Relaxed structures from a DFT study of an O vacancy near the interface of monoclinic HfO2(001) on amorphous SiO2

They can include metastable forms and reference structures, such as a clean host or a free molecule. Learned potentials proposed many of the starting structures, and made any amorphous part.

A periodic cell (Hf100O355Si78), relaxed in HSE06:
533
Lattice="11.5873 11.5557 0 -11.3424 11.5557 0 0 0 26.6217" pbc="T T T"
O -0.961 1.824 0.108
O 0.539 4.074 0.054
O 2.878 8.638 0.091
O -3.524 8.816 0.103
O 7.95 8.835 0.111
O -8.006 11.317 0.093
O 3.455 11.316 0.094
O -0.842 13.38 0.112
O 0.66 15.628 0.056
O 3.007 20.192 0.083
O 1.183 6.73 0.214
O 1.313 18.286 0.208
O -5.187 15.7 0.31
O 6.281 15.698 0.308
O -1.821 5.287 0.53
O 0.588 9.303 0.511
O -8.556 13.847 0.513
O 2.909 13.846 0.504
O -1.689 16.842 0.539
O 0.719 20.858 0.509
O -3.884 11.812 0.615
O 7.586 11.809 0.616
Hf -5.77 11.395 0.667
Hf 5.696 11.403 0.671
O -6.007 7.014 0.753
O 5.458 7.017 0.758
Hf 3.55 6.779 0.948
Hf 3.672 18.331 0.936
Hf -1.467 9.008 0.974
Hf -1.337 20.568 0.975
Hf 0.789 2.227 1.225
Hf 0.91 13.784 1.224
Hf -3.586 16.043 1.247
Hf -3.708 4.485 1.25
Hf -2.219 12.343 1.409
Hf 9.249 12.344 1.408
Hf -6.617 14.742 1.39
Hf 4.846 14.741 1.377
Hf 0.131 5.581 1.587
Hf -9.055 10.091 1.552
Hf 2.407 10.095 1.552
Hf 0.259 17.139 1.589
Hf -4.645 7.989 1.679
Hf 6.824 7.992 1.678
O 3.618 4.901 1.761
O -10.142 11.867 1.783
O 1.32 11.868 1.781
O -3.031 14.241 1.815
O 8.437 14.24 1.816
O 3.741 16.455 1.758
O -5.611 9.731 1.888
O 5.855 9.732 1.886
O -0.835 7.349 2.008
O -0.704 18.908 2.01
O -1.338 10.689 2.4
O 10.129 10.69 2.398
O -5.873 13.002 2.362
O 5.592 13.003 2.351
O 0.909 3.773 2.545
O -3.72 6.165 2.464
O 1.033 15.328 2.545
O -3.596 17.722 2.462
O -8.18 8.352 2.564
O 3.285 8.354 2.566
O -0.64 1.742 2.741
O -2.849 8.666 2.719
O 8.621 8.666 2.723
O -0.518 13.299 2.741
O 1.676 6.267 2.826
O -7.613 10.957 2.79
O 3.853 10.96 2.786
O -5.037 15.575 2.826
O 6.428 15.573 2.827
O 1.801 17.821 2.829
O -1.137 5.114 3.232
O -7.8 14.406 3.227
O 3.665 14.405 3.219
O -1.009 16.673 3.234
O 1.248 9.736 3.27
O -3.2 12.113 3.283
O 8.266 12.112 3.281
O 1.37 21.289 3.27
O -5.579 7.578 3.491
O 5.889 7.581 3.49
Hf 2.622 4.617 3.697
Hf -1.971 6.966 3.711
Hf -6.629 9.348 3.748
Hf 4.837 9.349 3.744
Hf -11.124 11.553 3.656
Hf 0.338 11.555 3.655
Hf -4.196 13.847 3.688
Hf 7.269 13.846 3.687
Hf 2.747 16.17 3.697
Hf -1.843 18.524 3.712
Hf -7.372 12.607 4.031
Hf 4.09 12.608 4.027
Hf 1.768 7.93 4.131
Hf -2.8 10.3 4.1
Hf 8.667 10.301 4.101
Hf 1.893 19.485 4.134
Hf -0.607 3.351 4.16
Hf -5.15 5.688 4.178
Hf -0.482 14.908 4.16
Hf -5.025 17.245 4.175
O -9.406 12.344 4.416
O 2.058 12.347 4.412
O -2.611 3.037 4.512
O 4.322 5.389 4.481
O -4.811 10.03 4.461
O 6.656 10.03 4.458
O -2.486 14.595 4.51
O 4.444 16.941 4.486
O -0.24 7.559 4.568
O -0.114 19.113 4.574
O -0.922 10.557 5.046
O 10.545 10.556 5.049
O -5.481 12.875 5.035
O 5.981 12.875 5.029
O 1.305 3.639 5.103
O -3.249 5.932 5.118
O 1.43 15.196 5.103
O -3.125 17.49 5.115
O -7.823 8.253 5.16
O 3.642 8.254 5.156
O -0.31 1.468 5.341
O 4.378 10.724 5.344
O -0.188 13.026 5.34
O 2.068 6.077 5.415
O -2.512 8.386 5.372
O -7.086 10.723 5.351
O -4.736 15.337 5.387
O 6.728 15.337 5.391
O 2.191 17.635 5.422
O -2.385 19.943 5.377
O 1.361 8.971 5.918
O -3.185 11.303 5.923
O 8.28 11.305 5.922
O -7.746 13.604 5.902
O 3.718 13.607 5.899
O 1.486 20.53 5.921
O -0.968 4.382 5.959
O 5.958 6.598 6.047
O -0.842 15.941 5.96
O -5.509 6.596 6.05
Hf 1.595 1.74 6.288
Hf -2.983 4.058 6.349
Hf -0.613 8.622 6.342
Hf -5.183 10.965 6.296
Hf 6.281 10.967 6.29
Hf 1.716 13.3 6.286
Hf -2.859 15.615 6.346
Hf -0.487 20.177 6.348
Hf 3.93 6.361 6.373
Hf 4.051 17.917 6.381
Hf -8.359 9.659 6.748
Hf 3.104 9.66 6.74
Hf -1.441 11.98 6.712
Hf 10.026 11.976 6.715
Hf -6.025 14.311 6.718
Hf 5.436 14.314 6.719
Hf 0.772 5.066 6.789
Hf -3.767 7.351 6.792
Hf 0.895 16.626 6.794
Hf -3.642 18.908 6.79
O -9.33 11.448 7.047
O 2.132 11.449 7.038
O 4.367 4.538 7.143
O -4.751 9.127 7.104
O 6.717 9.13 7.1
O -2.372 13.797 7.138
O 9.092 13.794 7.138
O -0.154 6.856 7.235
O 4.488 16.095 7.15
O -0.024 18.417 7.247
O -0.591 10.282 7.643
O 1.649 3.356 7.715
O -5.136 12.61 7.66
O 6.325 12.611 7.655
O 1.771 14.914 7.718
O -0.465 21.836 7.65
O -2.898 5.658 7.77
O -7.466 7.963 7.768
O 3.997 7.962 7.762
O -2.774 17.217 7.764
O -6.68 10.524 7.933
O 4.782 10.525 7.921
O 0.101 1.291 7.953
O 2.447 5.917 8.037
O -2.112 8.195 8.032
O 0.224 12.85 7.952
O -4.32 15.184 7.993
O 7.143 15.182 8.001
O -1.987 19.749 8.043
O 2.571 17.475 8.052
O 2.006 9.306 8.503
O -2.519 11.642 8.517
O 8.943 11.636 8.519
O -7.063 13.993 8.537
O 4.398 13.994 8.538
O 2.131 20.861 8.514
O -0.314 4.707 8.619
O -0.188 16.268 8.622
O -4.8 7.037 8.682
O 6.663 7.039 8.676
Hf -5.8 8.81 8.941
Hf 5.665 8.812 8.93
Hf -10.378 11.116 8.883
Hf 1.084 11.117 8.873
Hf -3.432 13.432 8.906
Hf 8.031 13.428 8.904
Hf 3.323 4.212 8.973
Hf 3.442 15.768 8.983
Hf -1.241 6.51 9.066
Hf -1.112 18.071 9.081
Hf -6.643 12.159 9.288
Hf 4.818 12.157 9.279
Hf 0.152 2.893 9.377
Hf -4.37 5.209 9.442
Hf 2.481 7.555 9.447
Hf -2.091 9.836 9.356
Hf 9.379 9.834 9.366
Hf 0.277 14.455 9.381
Hf -4.24 16.767 9.429
Hf 2.607 19.115 9.464
O -4.077 9.543 9.729
O 7.39 9.535 9.729
O -8.639 11.825 9.667
O 2.822 11.826 9.659
O -1.835 2.435 9.879
O 0.519 7.104 9.918
O -1.708 13.997 9.881
O -6.245 16.459 9.862
O 5.212 16.453 9.872
O 0.646 18.66 9.942
O -0.216 10.141 10.199
O 6.702 12.405 10.249
O -0.087 21.688 10.212
O 2.014 3.187 10.308
O -4.759 12.408 10.259
O 2.136 14.745 10.316
O -2.507 5.371 10.396
O -7.043 7.741 10.391
O 4.418 7.748 10.384
O -2.38 16.918 10.374
O -6.33 10.234 10.511
O 5.13 10.236 10.49
O 7.455 14.85 10.544
O -4.011 14.856 10.53
O 0.462 0.994 10.552
O 2.833 5.606 10.631
O 0.584 12.554 10.55
O -1.78 7.916 10.728
O 2.948 17.164 10.656
O -1.655 19.463 10.757
O 2.095 8.832 11.096
O -2.501 10.966 11.132
O 8.971 10.955 11.14
O -7.027 13.195 11.065
O 4.434 13.181 11.065
O 2.231 20.389 11.119
O -0.221 3.863 11.258
O -0.096 15.438 11.263
O -4.754 6.124 11.525
Hf -9.023 12.783 11.531
Hf 2.437 12.773 11.525
O -4.624 17.697 11.532
Hf -2.256 3.621 11.597
Hf 4.712 5.931 11.624
Hf -4.404 10.472 11.6
Hf 7.052 10.47 11.587
Hf -2.134 15.202 11.588
Hf 4.826 17.486 11.637
Hf 0.104 8.256 11.703
Hf 0.225 19.809 11.73
Hf -0.719 11.546 11.832
Hf 10.757 11.536 11.845
Hf -5.22 13.771 11.796
Hf 6.244 13.759 11.796
Hf -7.613 9.476 11.899
Hf 3.842 9.462 11.873
Hf 1.548 4.599 12.025
Hf 1.666 16.157 12.052
O 2.999 11.133 12.324
O -8.436 11.153 12.335
Hf -3.06 7.043 12.392
O -3.948 8.769 12.375
O 7.515 8.79 12.397
O -6.329 15.442 12.488
O 5.123 15.412 12.498
Hf -2.963 18.617 12.456
O 1.454 6.867 12.555
O 1.57 18.442 12.61
O -0.468 9.843 12.701
O -0.312 21.403 12.729
O -1.712 13.22 12.805
O 9.743 13.183 12.824
O 2.548 2.913 12.855
O -4.142 12.249 12.887
O 7.303 12.22 12.865
O 2.654 14.454 12.861
O -7.456 7.711 12.993
O 3.989 7.713 12.99
O 5.42 10.493 13.044
O -3.731 14.648 13.037
O -2.13 4.949 13.084
O -5.999 10.541 13.074
O -10.628 12.236 13.143
O 7.729 14.61 13.065
O -2.025 16.538 13.091
O -0.984 7.071 13.169
O 0.801 12.214 13.158
O -0.888 18.653 13.229
O 3.279 5.393 13.268
O 3.4 16.955 13.292
Si 4.114 14.659 13.55
O 0.463 4.78 13.645
Si 2.701 6.884 13.578
O 4.876 13.141 13.593
O -6.56 13.199 13.598
Si -7.343 14.712 13.555
Si 2.843 18.454 13.605
Si 8.347 13.232 13.661
Si -3.099 13.286 13.652
O 0.565 16.343 13.664
Si -0.887 5.582 13.928
Si -0.781 17.149 13.956
Si 5.099 11.58 14.193
Si -6.286 11.651 14.218
O 1.561 9.819 14.267
O 1.765 21.418 14.281
O -3.372 6.946 14.376
O -3.369 18.548 14.436
Si -10.586 11.329 14.47
Si 0.794 11.282 14.467
O 2.269 7.401 15.049
O 3.864 11.032 15.032
O -0.712 11.031 15.059
O -7.511 11.076 15.052
O 10.852 11.074 15.085
O -7.418 15.128 15.071
O 4.053 15.064 15.065
O 2.47 19.005 15.082
O 6.214 11.709 15.334
O 8.269 13.15 15.283
O -3.153 13.291 15.277
O -5.205 11.869 15.383
O -1.067 5.368 15.524
Si 1.573 8.787 15.527
O 9.095 9.119 15.462
O -2.534 9.142 15.582
O -0.982 16.937 15.551
Si 1.806 20.408 15.56
O 1.601 11.948 15.728
O -9.769 12.024 15.705
Si -3.217 7.669 15.789
Si -3.092 19.323 15.808
O 0.029 8.65 15.958
Si -1.137 9.792 16.024
O 0.277 20.265 16.028
Si -0.92 21.37 16.014
Si 6.961 12.801 16.236
Si -4.463 13.002 16.244
Si 2.867 11.097 16.282
Si -8.506 11.189 16.296
O -4.67 7.816 16.451
O 6.088 14.16 16.496
O -5.341 14.362 16.473
Si 4.733 15.073 16.516
Si -6.724 15.234 16.515
O 6.91 8.254 16.559
O 2.429 9.571 16.668
O -8.933 9.662 16.691
O 4.799 5.265 16.779
O 4.937 16.64 16.832
O -2.363 6.927 16.982
O -2.318 18.489 16.996
Si -1.162 5.854 17.057
Si -1.108 17.422 17.086
O 0.245 6.52 17.505
O -1.226 10.341 17.523
O 10.195 10.342 17.505
O 3.538 11.831 17.539
O -7.859 11.977 17.531
O 3.612 14.479 17.503
O -7.807 14.627 17.545
O -6.878 7.669 17.645
O 7.225 12.052 17.642
O 0.28 18.109 17.553
O 4.733 7.865 17.739
O -4.158 12.353 17.691
Si -5.381 8.301 17.797
Si 4.308 6.301 17.944
O -5.159 9.892 17.864
Si 4.337 17.668 17.938
Si 6.215 8.586 17.972
O 2.752 17.527 18.103
O -1.414 4.706 18.211
O 2.726 6.154 18.163
O -1.347 16.269 18.243
Si 3.194 13.19 18.361
Si -8.249 13.315 18.366
O 1.514 1.695 18.676
Si 6.966 10.805 18.701
Si -4.459 11.093 18.695
O 1.626 13.19 18.704
Si 1.254 6.394 18.754
Si 1.336 17.922 18.752
Si -1.429 10.603 19.088
Si 10.046 10.579 19.08
O 5.085 5.755 19.246
O -4.822 7.698 19.208
O 6.763 7.802 19.313
O 5.09 17.216 19.29
O 8.447 10.612 19.397
O -3.028 10.705 19.362
O 10.837 11.939 19.444
O -0.636 11.946 19.481
O 1.267 7.742 19.618
O 1.477 19.277 19.601
Si -0.711 4.395 19.669
O 0.709 5.185 19.685
O 4.124 13.221 19.66
O -7.371 13.336 19.704
Si -0.621 15.947 19.691
O 0.784 16.75 19.716
Si 0.386 1.463 19.825
O 5.863 11.213 19.828
O -5.55 11.405 19.84
Si 0.503 13.015 19.86
O -0.568 20.942 19.905
O -0.415 2.845 19.963
O -0.759 9.406 19.953
O -0.295 14.401 19.965
Si -5.313 6.423 20.068
Si 6.22 6.501 20.102
O -4.065 5.443 20.305
O -9.622 10.123 20.442
O -3.907 17.046 20.356
Si 0.69 8.933 20.506
O 1.787 10.135 20.46
Si 0.874 20.472 20.478
Si 4.95 12.263 20.653
Si -6.529 12.369 20.675
O -1.644 4.86 20.912
O -1.514 16.402 20.964
O -10.164 12.549 21.18
O 1.298 12.561 21.221
O 6.004 13.201 21.436
Si -3.12 4.982 21.532
O -5.969 6.791 21.509
O 5.502 6.842 21.523
O -7.665 11.571 21.546
O -5.492 13.275 21.503
Si -9.264 11.241 21.572
Si 2.186 11.236 21.595
O 3.792 11.532 21.557
Si -2.981 16.565 21.585
O 5.361 15.701 21.957
O -6.097 15.758 21.98
O 0.697 20.029 22.032
O 0.539 8.477 22.056
O 7.881 15.106 22.098
O -3.578 15.145 22.154
Si 6.383 14.494 22.316
Si -5.082 14.557 22.37
Si 5.055 5.699 22.576
Si 5.176 17.199 22.561
O -3.162 6.143 22.686
O -3.014 17.727 22.735
O -9.744 10.606 23.007
O 1.714 10.6 23.029
O 3.56 5.822 23.108
O 3.682 17.335 23.093
Si 0.747 9.324 23.415
Si 0.881 20.881 23.394
O 6.164 13.965 23.843
O -5.446 5.771 23.852
O -5.283 14.025 23.895
O -5.325 17.367 23.871
O -0.557 21.357 23.933
Si -4.065 6.565 23.983
O -0.685 9.805 23.961
Si -3.937 18.144 24.016
O -4.351 8.128 24.249
O 7.125 8.15 24.267
O -1.22 12.244 24.342
O 10.266 12.242 24.333
O -0.216 2.969 24.421
O 1.713 4.67 24.356
O -0.104 14.522 24.423
O 1.835 16.211 24.362
O -3.183 10.376 24.488
O 8.293 10.393 24.49
Si 3.223 5.166 24.558
O 1.337 8.396 24.597
O -7.809 12.977 24.588
O 3.646 12.959 24.58
Si 3.349 16.698 24.552
O 1.464 19.962 24.589
O -0.747 5.483 24.763
Si 9.82 10.749 24.794
Si -1.663 10.75 24.805
O -0.63 17.036 24.767
Si -6.533 13.978 24.897
Si 4.933 13.95 24.871
O -7.202 15.434 24.929
O 4.275 15.412 24.911
Si 0.341 4.344 25.067
Si 0.459 15.896 25.069
Si -0.362 1.597 25.211
Si -0.25 13.151 25.213
O -3.309 6.002 25.304
Si -4.189 9.379 25.286
Si 7.287 9.403 25.296
O -3.194 17.569 25.342
O 3.45 6.207 25.712
O -5.512 10.174 25.712
O 5.957 10.19 25.712
O -10.205 12.618 25.68
O 1.251 12.615 25.678
O 3.581 17.741 25.703
Si -1.773 6.196 25.779
Si -1.647 17.753 25.791
O -1.318 7.703 26.013
Si -8.57 12.643 25.983
Si 2.888 12.637 25.978
O -1.19 19.26 26.015
Si 1.38 8.209 26.195
Si 1.508 19.767 26.187
O 5.342 13.369 26.347
O 9.984 10.746 26.411
O -1.5 10.75 26.421
O -6.129 13.375 26.366
